Relaxed structures from a DFT study of Ti substituting for Si at the (112)[1-10] symmetric tilt grain boundary in C11b MoSi2

They can include metastable forms and reference structures, such as a clean host or a free molecule. Learned potentials proposed many of the starting structures, and made any amorphous part.

A bicrystal and its third vector (Mo56Si111Ti), relaxed in r2SCAN:
168
Lattice="9.056 0 0 4.528 9.0347 0 0 0 28.2301" pbc="T T T"
Mo 1.132 0.515 0
Mo 5.66 0.515 0
Mo 5.66 5.032 0
Mo 10.188 5.032 0
Si 3.396 4.013 1.129
Si 7.924 4.013 1.129
Si 7.924 8.531 1.13
Si 12.452 8.531 1.13
Si 5.66 2.733 1.343
Si 10.188 2.732 1.343
Si 10.188 7.25 1.342
Si 5.66 7.25 1.342
Mo 3.396 1.691 2.201
Mo 7.924 1.691 2.201
Mo 3.396 6.208 2.2
Mo 7.924 6.208 2.2
Si 1.132 0.558 2.748
Si 5.66 0.557 2.744
Si 5.66 5.075 2.746
Si 10.188 5.074 2.745
Si 3.396 3.954 3.555
Si 7.924 3.953 3.555
Si 7.923 8.472 3.556
Si 12.452 8.472 3.556
Mo 5.66 2.819 4.089
Mo 10.188 2.818 4.091
Mo 5.66 7.336 4.089
Mo 10.188 7.336 4.09
Si 3.395 1.699 4.742
Si 7.925 1.699 4.742
Si 3.395 6.217 4.741
Si 7.925 6.216 4.741
Si 5.66 0.549 5.41
Si 1.132 0.552 5.423
Si 5.66 5.067 5.412
Si 10.188 5.066 5.411
Mo 3.395 3.951 6.088
Mo 7.924 3.951 6.088
Mo 7.923 8.469 6.087
Mo 12.453 8.469 6.087
Si 5.66 2.83 6.7
Si 10.188 2.832 6.705
Si 5.66 7.35 6.691
Si 10.188 7.349 6.702
Si 3.397 1.68 7.392
Si 7.923 1.68 7.392
Si 3.395 6.203 7.396
Si 7.925 6.203 7.396
Mo 1.132 0.567 8.03
Mo 5.66 0.561 8.008
Mo 5.66 5.079 8.009
Mo 10.188 5.079 8.015
Si 3.398 3.967 8.689
Si 7.922 3.967 8.689
Si 7.92 8.49 8.698
Si 12.456 8.49 8.698
Si 10.188 2.794 9.341
Si 5.66 7.335 9.291
Si 5.66 2.814 9.358
Si 10.188 7.328 9.352
Mo 3.394 1.695 10.009
Mo 7.925 1.695 10.009
Mo 3.401 6.219 10.005
Mo 7.92 6.219 10.005
Si 5.66 0.549 10.537
Si 10.188 5.073 10.545
Si 5.66 5.089 10.561
Si 1.132 0.587 10.707
Si 3.401 3.955 11.35
Si 7.919 3.955 11.35
Si 7.915 8.482 11.353
Si 12.461 8.482 11.353
Mo 5.66 2.811 11.889
Mo 10.188 2.853 11.9
Mo 5.66 7.294 11.866
Mo 10.188 7.333 11.893
Si 3.369 1.734 12.703
Si 7.951 1.734 12.703
Si 3.349 6.275 12.744
Si 7.971 6.275 12.744
Si 5.66 0.503 12.958
Si 5.66 4.993 12.978
Si 10.188 5.021 12.978
Ti 1.132 1.299 14.115
Mo 3.357 4 14.115
Mo 7.963 4 14.115
Si 5.66 7.777 14.115
Mo 8.042 8.487 14.115
Mo 12.334 8.487 14.115
Si 5.661 0.503 15.272
Si 5.66 4.993 15.252
Si 10.189 5.021 15.252
Si 3.37 1.734 15.527
Si 7.951 1.734 15.527
Si 3.349 6.275 15.486
Si 7.972 6.275 15.486
Mo 5.661 2.811 16.341
Mo 10.189 2.854 16.33
Mo 10.189 7.333 16.337
Mo 5.661 7.294 16.363
Si 3.402 3.954 16.879
Si 7.92 3.954 16.88
Si 7.916 8.482 16.877
Si 12.461 8.482 16.877
Si 1.133 0.587 17.522
Si 5.661 0.549 17.693
Si 5.661 5.089 17.668
Si 10.189 5.073 17.685
Mo 3.395 1.695 18.221
Mo 7.926 1.695 18.221
Mo 3.401 6.219 18.225
Mo 7.92 6.219 18.225
Si 5.661 2.814 18.872
Si 10.189 2.794 18.889
Si 5.661 7.335 18.938
Si 10.189 7.328 18.878
Si 3.399 3.967 19.541
Si 7.923 3.967 19.541
Si 7.921 8.49 19.531
Si 12.457 8.49 19.531
Mo 1.133 0.567 20.199
Mo 5.661 0.561 20.222
Mo 5.661 5.079 20.221
Mo 10.189 5.079 20.215
Si 3.398 1.68 20.837
Si 7.924 1.68 20.837
Si 3.395 6.203 20.834
Si 7.926 6.203 20.834
Si 5.661 2.83 21.53
Si 10.189 2.832 21.525
Si 5.661 7.35 21.539
Si 10.189 7.349 21.528
Mo 3.396 3.952 22.142
Mo 7.925 3.952 22.142
Mo 7.924 8.469 22.142
Mo 12.453 8.469 22.142
Si 5.66 0.549 22.82
Si 1.132 0.552 22.806
Si 5.66 5.066 22.818
Si 10.189 5.066 22.819
Si 3.396 1.699 23.487
Si 7.925 1.699 23.487
Si 3.396 6.216 23.489
Si 7.925 6.216 23.489
Mo 5.66 2.819 24.141
Mo 10.188 2.818 24.139
Mo 5.66 7.336 24.141
Mo 10.188 7.336 24.14
Si 3.396 3.953 24.675
Si 7.924 3.953 24.675
Si 7.924 8.472 24.674
Si 12.453 8.472 24.674
Si 1.132 0.558 25.482
Si 5.66 0.557 25.485
Si 5.66 5.075 25.484
Si 10.188 5.074 25.484
Mo 3.396 1.691 26.029
Mo 7.924 1.691 26.029
Mo 3.396 6.208 26.03
Mo 7.924 6.208 26.03
Si 5.66 2.733 26.887
Si 10.188 2.732 26.887
Si 10.188 7.25 26.887
Si 5.66 7.25 26.888
Si 3.396 4.013 27.101
Si 7.924 4.013 27.101
Si 7.924 8.531 27.1
Si 12.452 8.531 27.1
